Relaxed crystal structures

HfRhPd2 (P4/mmm), relaxed in r2SCAN:
{"group": "P4/mmm", "cell": {"a": 3.92, "c": 4.036}, "sites": [["Hf", "1a", 0, 0, 0], ["Rh", "1c", 0.5, 0.5, 0], ["Pd", "2e", 0, 0.5, 0.5]]}

CeRhPd2 (P4/mmm), relaxed in r2SCAN:
{"group": "P4/mmm", "cell": {"a": 4.007, "c": 4.264}, "sites": [["Ce", "1a", 0, 0, 0], ["Rh", "1c", 0.5, 0.5, 0], ["Pd", "2e", 0, 0.5, 0.5]]}

RuPd2Be3 (P4/mmm), relaxed in r2SCAN:
{"group": "P4/mmm", "cell": {"a": 2.795, "c": 8.416}, "sites": [["Ru", "1a", 0, 0, 0], ["Be", "2h", 0.5, 0.5, 0.1535], ["Pd", "2g", 0, 0, 0.3342], ["Be", "1d", 0.5, 0.5, 0.5]]}

CoPd2Be3 (P4/mmm), relaxed in r2SCAN:
{"group": "P4/mmm", "cell": {"a": 2.732, "c": 8.205}, "sites": [["Co", "1a", 0, 0, 0], ["Be", "2h", 0.5, 0.5, 0.1381], ["Pd", "2g", 0, 0, 0.3266], ["Be", "1d", 0.5, 0.5, 0.5]]}

CoPd4Be5 (P4/mmm), relaxed in r2SCAN:
{"group": "P4/mmm", "cell": {"a": 2.763, "c": 13.83}, "sites": [["Co", "1a", 0, 0, 0], ["Be", "2h", 0.5, 0.5, 0.0814], ["Pd", "2g", 0, 0, 0.1927], ["Be", "2h", 0.5, 0.5, 0.2923], ["Pd", "2g", 0, 0, 0.3975], ["Be", "1d", 0.5, 0.5, 0.5]]}

CoPd3Be4 (P4/mmm), relaxed in r2SCAN:
{"group": "P4/mmm", "cell": {"a": 5.503, "c": 2.754}, "sites": [["Co", "1a", 0, 0, 0], ["Pd", "1c", 0.5, 0.5, 0], ["Pd", "2f", 0, 0.5, 0], ["Be", "4k", 0.2289, 0.2289, 0.5]]}

CoPd2Be3 (P4/mmm), relaxed in r2SCAN:
{"group": "P4/mmm", "cell": {"a": 2.74, "c": 16.353}, "sites": [["Be", "1c", 0.5, 0.5, 0], ["Co", "2g", 0, 0, 0.0745], ["Be", "2h", 0.5, 0.5, 0.1427], ["Pd", "2g", 0, 0, 0.2381], ["Be", "2h", 0.5, 0.5, 0.3229], ["Pd", "2g", 0, 0, 0.4127], ["Be", "1d", 0.5, 0.5, 0.5]]}
